Relaxed structures: amorphous Hf67Si21Al12 oxynitride with 25% N

A learned potential made each cell by melting and quenching, and DFT then relaxed it at 0 K.

A cell of the glass, with its volume free (Al4Hf25N16O48Si8), relaxed in r2SCAN+rVV10:
101
Lattice="10.8757 0 0 0 10.8757 0 0 0 10.8757" pbc="T T T"
O 6.486 1.188 0.021
Hf 1.323 3.363 0.018
N 9.095 0.178 0.129
N 10.402 8.444 0.247
Si 3.647 5.797 0.385
O 1.008 1.348 0.717
N 7.608 8.606 0.668
Si 7.948 1.271 0.88
O 3.03 3.009 1.121
Hf 6.072 9.93 1.07
N 8.332 2.869 1.213
Al 9.664 4.027 1.27
O 6.574 5.677 1.635
Hf 2.443 10.769 1.618
O 4.441 0.246 1.702
O 5.545 2.871 1.807
N 3.718 5.634 2.045
N 0.816 6.671 2.007
N 0.506 3.616 2.228
Hf 0.081 8.61 2.229
N 7.289 0.382 2.267
Hf 7.363 7.347 2.27
O 2.314 8.914 2.292
O 9.048 5.226 2.421
O 0.388 10.574 2.364
Hf 7.081 4.061 2.545
O 5.646 8.484 2.571
Hf 0.32 1.624 2.893
Hf 3.024 3.85 3.042
Hf 2.619 6.993 2.978
O 9.13 8.194 2.963
Hf 5.061 1.38 3.317
N 2.505 1.346 3.415
Hf 0.067 5.3 3.413
O 9.344 1.82 3.496
Si 8.066 0.874 3.719
N 4.445 3.154 4.257
N 2.109 5.347 4.262
O 7.234 7.546 4.401
O 0.26 8.267 4.36
N 6.824 1.771 4.483
O 7.03 4.67 4.483
O 5.115 10.49 4.523
Hf 5.244 8.417 4.722
O 0.428 0.98 4.907
O 3.098 7.856 4.872
Si 2.082 0.813 5.019
Hf 9.138 8.509 4.977
N 8.548 10.581 4.951
O 10.135 5.316 5.167
Al 1.486 8.688 5.549
O 2.313 10.187 5.494
Hf 5.944 3.342 5.609
O 5.02 6.482 5.597
Hf 6.605 0.047 5.955
Al 10.044 0.332 5.993
Hf 3.018 6.078 6.112
O 2.541 1.771 6.233
Hf 7.027 6.392 6.255
N 6.298 8.863 6.403
O 8.969 7.188 6.505
O 10.542 9.54 6.509
O 1.318 7.358 6.736
O 5.769 1.67 6.91
O 4.195 4.289 6.92
Hf 10.593 5.708 7.042
O 9.932 1.563 7.145
O 6.74 4.558 7.059
O 1.581 4.73 7.07
Hf 2.691 3.174 7.528
O 9.821 4.117 7.818
O 7.464 10.749 7.773
O 3.64 6.474 8.157
Si 9.662 2.61 8.326
N 6.538 6.793 8.279
Hf 10.809 8.739 8.442
Hf 5.411 5.155 8.533
Hf 6.855 8.789 8.478
O 3.588 9.146 8.458
Hf 6.554 1.334 8.803
O 10.361 6.707 8.829
O 8.238 2.326 8.981
Si 3.2 7.705 9.145
O 8.832 8.989 9.125
O 5.759 3.21 9.186
O 0.432 10.432 9.174
O 4.36 1.037 9.279
O 10.822 2.324 9.512
O 2.732 3.02 9.479
O 1.617 7.799 9.453
Si 4.085 10.314 9.55
N 5.657 9.746 9.869
Al 10.739 0.707 10.317
O 4.674 4.804 10.502
O 3.876 7.302 10.606
O 2.126 5.363 10.721
Hf 0.395 6.581 10.662
O 2.914 10.248 10.661
Hf 4.676 2.669 10.8
O 10.523 4.675 10.774
Si 8.959 9.305 10.793

A cell of the glass, with its volume free (Al4Hf25N16O48Si8), relaxed in r2SCAN+rVV10:
101
Lattice="10.9099 0 0 0 10.9099 0 0 0 10.9099" pbc="T T T"
Hf 7.83 10.741 0.136
Al 5.038 1.74 0.165
Hf 6.452 7.418 0.24
N 3.666 0.545 0.364
Si 10.762 1.762 0.437
O 10.407 3.386 0.65
O 7.606 3.766 0.595
O 2.774 8.257 0.726
Hf 9.59 7.499 0.789
Si 0.607 4.542 1.083
O 3.996 5.377 1.328
Hf 4.247 9.767 1.303
O 6.253 10.279 1.397
O 7.925 6.412 1.496
O 10.69 5.887 1.598
O 10.88 0.825 1.754
O 5.709 2.174 1.761
O 8.314 0.643 1.899
O 5.513 7.663 1.948
Al 8.155 4.604 1.981
O 1.484 3.849 2.226
Hf 5.09 4.006 2.295
N 10.078 8.698 2.368
Hf 3.542 7.049 2.574
Hf 6.487 0.659 2.982
O 6.722 4.777 3.031
O 4.541 0.086 3.067
O 9.217 3.853 3.146
O 3.174 8.942 3.085
Hf 9.728 10.726 3.097
O 1.865 6.32 3.293
Hf 6.82 6.895 3.549
Hf 10.905 7.09 3.588
N 3.977 3.543 3.849
O 8.959 6.315 3.949
Hf 1.956 4.22 4.088
N 4.813 6.424 4.083
O 6.784 8.789 4.088
Al 3.521 10.192 4.231
O 8.011 0.381 4.305
Si 9.445 4.778 4.438
O 6.072 1.967 4.727
O 0.102 5.155 4.669
O 10.735 0.207 4.791
O 1.158 2.59 4.817
O 0.341 8.186 5.128
Si 4.867 3.027 5.195
N 2.273 10.87 5.389
Si 1.004 1.15 5.473
Si 4.509 5.799 5.631
O 4.597 9.89 5.562
O 2.868 5.348 5.658
O 6.985 6.711 5.665
O 8.67 4.323 5.776
Al 7.228 0.985 5.879
Hf 6.084 8.614 5.942
O 3.74 2.388 6.213
N 5.447 4.372 6.188
Hf 0.809 9.513 6.43
O 7.105 10.208 6.535
O 8.566 1.613 6.804
N 4.486 7.014 6.834
Hf 7.4 5.194 6.912
Hf 3.692 0.46 6.955
N 0.795 1.165 7.173
N 5.716 1.336 7.313
Hf 2.313 6.159 7.462
O 10.1 9.736 7.517
O 1.669 8.217 7.634
O 8.871 6.573 7.868
O 0.458 5.537 7.999
Hf 9.755 0.94 8.09
O 6.746 8.342 8.122
O 4.444 9.815 8.139
Hf 4.825 3.062 8.159
N 3.024 4.304 8.326
Hf 6.288 10.687 8.431
Hf 1.4 2.804 8.473
O 7.109 3.904 8.505
O 10.229 2.942 8.635
N 3.229 1.561 8.69
Hf 4.738 7.829 8.678
Hf 8.742 8.665 8.665
Si 10.163 6.183 8.859
N 8.276 10.593 9.015
N 3.01 6.885 9.299
O 1.882 10.198 9.599
N 10.565 7.64 9.747
Hf 8.595 3.482 9.863
O 5.526 6.222 9.854
Hf 1.678 8.297 9.909
Si 2.533 0.735 10.046
O 9.419 5.293 9.999
O 6.348 0.98 10.165
Hf 3.512 5.118 10.222
N 1.177 1.758 10.289
O 4.734 3.332 10.306
O 9.348 1.41 10.483
O 5.241 8.883 10.467
O 1.568 4.906 10.747
N 8.122 8.592 10.738

A cell of the glass, with its volume free (Al5Hf24N15O47Si7), relaxed in r2SCAN+rVV10:
98
Lattice="10.6903 0 0 0 10.6903 0 0 0 10.6903" pbc="T T T"
O 1.692 9.979 0.025
N 2.459 5.989 0.107
Hf 6.142 7.343 0.066
N 5.109 0.197 0.388
O 8.227 6.771 0.355
O 7.991 1.565 0.499
Hf 7.22 10.371 0.581
O 7.751 4.343 0.68
Hf 10.473 9.881 0.739
N 0.16 1.543 1.131
Hf 3.405 9.645 1.074
N 5.084 3.342 1.219
O 5.38 5.894 1.219
Hf 9.225 2.954 1.257
N 2.752 1.14 1.495
Si 9.218 6.782 1.636
N 10.472 7.952 1.579
O 6.266 8.745 1.636
Al 6.351 4.538 1.782
Hf 1.298 6.444 1.754
Hf 4.737 1.562 1.933
O 8.756 9.953 1.932
O 10.016 5.385 1.964
O 2.555 8.035 2.166
Si 1.269 1.13 2.374
O 0.771 10.279 2.795
O 6.625 0.707 2.872
O 8.311 7.325 2.902
O 8.695 2.382 3.033
O 1.881 5.401 3.26
N 4.01 10.042 3.257
O 6.486 4.794 3.521
Hf 9.628 9.031 3.547
Hf 5.906 9.42 3.533
O 1.504 1.98 3.753
Si 7.846 1.343 3.928
O 4.318 2.234 3.863
Hf 2.512 8.643 4.114
O 5.666 7.613 4.366
O 0.624 8.25 4.468
Hf 7.561 6.462 4.636
N 8.673 10.668 4.58
Hf 5.55 3.485 4.855
Al 2.03 5.56 4.96
Hf 3.919 0.659 5.132
O 3.14 6.972 5.093
N 7.21 2.312 5.216
Si 1.321 2.624 5.222
O 8.926 7.906 5.182
O 8.501 4.943 5.273
O 5.697 10.444 5.312
O 10.496 2.883 5.526
O 2.275 3.909 5.618
O 2.674 9.879 5.728
O 0.613 6.137 5.843
Al 4.807 6.793 5.764
N 4.898 4.943 6.117
Al 10.441 7.963 6.128
O 2.073 1.588 6.277
Si 9.098 10.567 6.281
Hf 8.827 3.416 6.424
N 4.825 2.051 6.467
O 6.693 6.83 6.47
N 10.553 9.81 6.562
Hf 6.58 0.908 6.873
O 7.774 9.711 6.936
N 8.742 1.337 7.142
Si 0.329 5.859 7.437
O 4.574 7.508 7.427
Hf 3.411 2.929 7.514
Hf 1.516 10.498 7.488
O 9.973 4.639 7.73
O 10.204 7.225 7.736
Hf 6.499 8.484 7.82
Hf 5.898 5.241 7.897
O 5.275 10.119 7.874
O 7.512 4.068 8.038
N 1.848 5.635 8.207
O 2.075 8.8 8.257
N 3.241 1.245 8.789
O 4.639 3.801 8.847
O 0.381 0.959 8.879
O 6.688 1.222 8.911
O 7.155 6.579 8.92
Hf 3.15 7.341 8.92
Hf 8.905 1.362 9.213
Al 4.962 0.553 9.259
O 4.854 6.112 9.493
Hf 8.69 5.12 9.56
O 6.814 9.006 9.743
O 9.457 3.178 9.838
Si 1.429 5.101 9.766
O 2.038 3.57 10.023
O 10.604 5.506 10.15
O 9.065 10.214 10.052
Hf 1.789 1.521 10.259
O 4.158 8.328 10.413
Hf 4.114 4.62 10.684

A cell of the glass, with its volume free (Al4Hf24N16O46Si8), relaxed in r2SCAN+rVV10:
98
Lattice="10.4829 0 0 0 10.4829 0 0 0 10.4829" pbc="T T T"
N 7.167 1.66 0.108
Si 4.56 4.827 0.2
Hf 7.673 3.833 0.542
Hf 9.158 6.685 0.461
O 9.367 0.19 0.558
O 9.513 3.035 0.627
Hf 1.236 3.924 0.657
O 3.256 3.996 0.712
O 3.44 7.757 0.769
Hf 7.449 10.087 1.006
Hf 1.675 8.627 1.112
O 1.786 0.075 1.337
Al 5.438 1.79 1.351
O 0.222 5.598 1.422
O 5.111 5.662 1.511
O 7.853 5.445 1.713
Hf 0.122 1.341 1.751
O 5.854 0.224 2.104
O 6.543 3.093 2.29
O 9.236 7.657 2.276
Hf 4.68 7.606 2.351
O 6.561 8.072 2.352
O 1.343 2.789 2.478
O 4.175 1.911 2.649
O 1.421 7.816 2.909
O 8.235 9.871 3.003
N 8.91 1.828 3.12
Hf 6.451 5.281 3.231
O 3.673 9.078 3.24
Hf 10.389 6.392 3.35
Al 7.938 8.151 3.498
Si 7.437 2.425 3.637
O 0.216 10.432 3.581
Hf 4.758 0.243 3.863
Hf 2.806 2.64 3.864
Si 9.158 0.379 3.965
N 4.833 6.525 4.057
O 4.846 4.037 4.228
N 2.353 4.73 4.245
N 8.093 6.399 4.281
N 10.078 4.61 4.409
O 2.763 0.558 4.465
Hf 1.775 9.219 4.475
N 7.344 3.862 4.57
N 6.448 1.453 4.709
Si 3.871 5.28 4.816
Si 8.563 4.902 5.075
O 0.094 7.444 5.102
Si 1.01 4.26 5.221
O 7.947 8.904 5.185
O 5.469 9.499 5.315
O 1.174 2.605 5.409
Al 5.768 3.072 5.531
O 9.05 0.633 5.603
O 2.676 7.756 5.551
O 3.997 2.38 5.704
Hf 4.767 7.658 5.998
Hf 7.088 0.05 6.335
Hf 8.52 7.394 6.373
O 0.937 9.618 6.368
N 4.075 5.566 6.485
Al 1.243 6.958 6.45
N 1.175 5.078 6.689
N 8.492 5.189 6.74
O 6.515 6.776 6.662
Hf 0.482 1.137 6.773
Si 3.675 1.745 7.176
O 6.236 3.489 7.22
O 5.091 0.916 7.433
N 2.282 1.052 7.75
N 10.129 7.205 7.701
O 4.593 8.687 7.653
O 7.53 8.891 7.752
O 10.024 2.74 7.899
O 7.63 1.199 8.011
Hf 2.856 4.882 7.965
Hf 10.014 4.848 8.094
Hf 6.739 5.279 8.064
O 2.241 7.24 8.075
O 3.766 3.069 8.205
O 10.181 0.079 8.429
Hf 0.658 8.763 8.436
Hf 5.931 2.102 8.898
O 6.029 7.039 9.2
Hf 3.852 7.842 9.19
Si 6.851 8.45 9.183
O 1.197 4.814 9.342
Hf 9.241 1.555 9.454
N 8.446 5.21 9.514
O 3.879 5.784 9.507
O 2.397 9.354 9.586
Hf 2.568 0.929 9.857
N 5.871 4.059 9.893
O 5.958 9.527 10.009
N 0.978 2.014 10.322
O 8.07 8.321 10.306
O 4.446 1.508 10.355
O 0.262 7.98 10.36

A cell of the glass, with its volume free (Al5Hf24N15O47Si7), relaxed in r2SCAN+rVV10:
98
Lattice="10.6736 0 0 0 10.6736 0 0 0 10.6736" pbc="T T T"
Hf 6.827 2.165 0.029
O 6.61 7.671 0.041
O 0.003 0.729 0.104
O 2.118 3.668 0.093
O 8.677 5.646 0.115
O 2.787 0.165 0.151
O 9.361 8.598 0.195
O 4.974 10.093 0.368
N 4.931 2.797 0.685
Si 1.345 0.367 0.889
O 6.019 5.46 1.107
Hf 6.914 9.714 1.09
Hf 3.376 8.802 1.32
O 1.159 9.478 1.422
O 7.981 3.156 1.518
O 0.059 4.145 1.521
Si 6.375 7.02 1.566
N 6.422 0.962 1.84
Hf 4.344 1.226 1.876
O 1.808 1.523 1.949
Hf 8.999 5.303 1.993
Hf 10.007 8.747 2.122
N 5.24 8.102 2.23
O 10.449 6.778 2.431
N 7.813 7.119 2.474
N 8.453 10.071 2.548
Al 0.988 2.958 2.575
Hf 6.081 3.823 2.623
O 2.597 7.441 2.725
Hf 8.204 1.554 2.878
O 3.447 10.28 2.95
O 10.289 1.95 3.295
N 2.177 4.118 3.264
N 4.578 2.497 3.472
O 7.825 4.727 3.503
Hf 1.289 5.934 3.559
N 5.286 5.363 3.776
O 0.367 9.998 3.803
Hf 4.31 7.287 3.92
O 7.003 2.449 4.089
Al 7.914 9.807 4.298
Hf 7.295 6.459 4.429
Si 10.508 0.765 4.479
Hf 3.75 4.145 4.489
O 10.611 4.743 4.535
Hf 2.381 10.112 4.636
O 6.28 10.283 4.633
O 8.534 8.266 4.798
Hf 5.49 1.332 5.028
O 2.913 5.988 4.956
N 8.945 0.518 5.084
O 1.171 1.206 5.307
O 0.601 7.094 5.341
N 3.31 8.477 5.346
O 5.829 7.523 5.383
O 3.612 0.664 5.673
O 8.554 6.077 5.991
O 4.158 3.076 6.212
Al 2.196 7.154 6.196
Hf 0.039 5.178 6.442
Hf 9.786 8.365 6.366
O 0.837 9.489 6.428
O 6.711 1.638 6.662
Al 8.321 0.745 6.827
O 6.476 4.636 6.899
Hf 2.513 1.925 6.993
Hf 4.721 8.316 6.97
O 1.892 5.65 7.236
O 0.848 3.111 7.325
Si 7.941 5.21 7.273
N 9.216 4.17 7.489
O 8.65 9.678 7.496
O 10.199 6.964 7.688
Hf 5.646 2.972 7.826
N 2.659 8.064 7.822
O 5.079 9.976 7.835
Si 1.598 9.37 7.899
O 2.352 0.153 8.093
N 9.396 1.422 8.145
Si 10.086 2.94 8.219
O 5.061 6.916 8.28
O 7.803 6.31 8.498
N 3.709 2.32 8.649
O 0.394 9.175 8.971
O 6.006 1.362 9.088
Hf 2.655 6.361 9.111
Hf 4.253 0.329 9.268
O 6.644 3.849 9.42
Hf 9.532 10.488 9.405
O 4.165 5.001 9.513
Hf 6.123 5.896 9.643
Hf 9.669 6.921 9.656
O 10.397 3.335 9.763
N 0.762 5.922 10.031
Al 3.698 3.431 10.162
O 7.839 0.198 10.425
O 3.222 7.632 10.501
Si 0.67 4.332 10.622

A cell of the glass, with its volume free (Al4Hf24N16O46Si8), relaxed in r2SCAN+rVV10:
98
Lattice="10.6777 0 0 0 10.6777 0 0 0 10.6777" pbc="T T T"
Hf 4.46 0.673 0.019
O 10.403 3.107 0.035
Si 1.15 6.488 0.058
Hf 8.203 0.023 0.288
N 4.945 2.726 0.267
O 4.54 5.826 0.286
O 7.243 4.297 0.465
N 0.261 7.897 0.533
Si 6.645 2.77 0.656
O 7.937 8.741 0.701
O 3.839 8.806 0.834
O 6.136 10.59 0.895
Hf 3.483 4.251 1.023
Hf 5.94 8.604 1.337
O 9.61 5.172 1.369
N 1.702 5.58 1.396
Hf 8.888 7.124 1.377
Hf 1.875 9.598 1.359
O 3.241 0.523 1.504
N 6.841 6.708 1.684
O 2.174 2.909 1.848
O 9.137 0.015 2.012
Hf 0.293 3.799 1.994
O 6.821 2.392 2.229
O 1.068 0.365 2.589
O 9.876 2.494 2.806
Al 2.485 1.424 2.865
O 4.475 4.649 2.855
N 2.234 8.416 2.969
Al 10.126 0.825 3.197
O 9.729 7.417 3.243
Hf 5.87 6.161 3.323
Hf 1.182 6.714 3.282
N 5.115 8.35 3.38
O 3.568 0.126 3.927
O 0.051 4.887 3.917
Si 3.538 8.951 3.882
O 7.162 4.742 4.026
Hf 7.002 2.745 4.143
O 2.431 2.566 4.329
O 2.47 5.697 4.335
O 8.023 1.117 4.663
O 4.989 2.349 4.668
Hf 3.669 4.282 4.799
O 7.136 7.158 4.834
N 10.656 1.023 5.102
Si 4.387 0.892 5.177
O 9.082 3.26 5.228
Hf 9.275 7.688 5.173
O 0.699 7.753 5.296
Si 10.122 4.528 5.403
O 5.06 5.615 5.401
N 3.488 8.608 5.527
Hf 5.834 8.703 5.468
O 5.639 10.661 5.571
Si 9.19 1.638 5.67
O 8.153 9.191 5.894
Hf 1.403 2.129 6.028
Hf 6.935 5.395 6.104
N 9.172 5.813 6.071
O 6.847 3.445 6.329
Si 2.05 8.087 6.305
O 3.243 1.01 6.376
N 0.577 4.013 6.592
O 3.283 3.793 6.925
O 2.306 6.627 7.028
N 8.831 1.443 7.346
O 5.628 8.237 7.332
N 1.511 9.136 7.536
Hf 8.623 9.986 7.728
Hf 1.863 5.014 7.914
O 1.086 1.467 7.955
O 7.264 6.183 7.964
O 9.601 8.06 8.024
O 5.493 1.7 8.094
Hf 2.705 10.67 8.132
Hf 7.205 2.593 8.189
Hf 9.256 6.048 8.212
Hf 4.236 3.108 8.695
Si 5.789 9.012 8.741
O 8.93 3.961 8.761
O 5.893 4.264 8.804
N 7.14 9.972 8.921
Hf 10.144 1.909 9.045
O 4.433 9.966 8.967
Hf 0.411 8.904 9.283
O 3.166 1.548 9.399
O 0.379 5.754 9.353
N 9.827 10.579 9.484
O 2.794 4.293 9.607
O 2.339 7.156 9.78
N 5.646 7.824 9.942
Hf 6.456 5.88 9.984
O 1.858 10.08 10.028
O 8.516 6.214 10.135
N 7.713 1.966 10.222
Al 3.92 7.411 10.422
Al 8.983 4.293 10.593
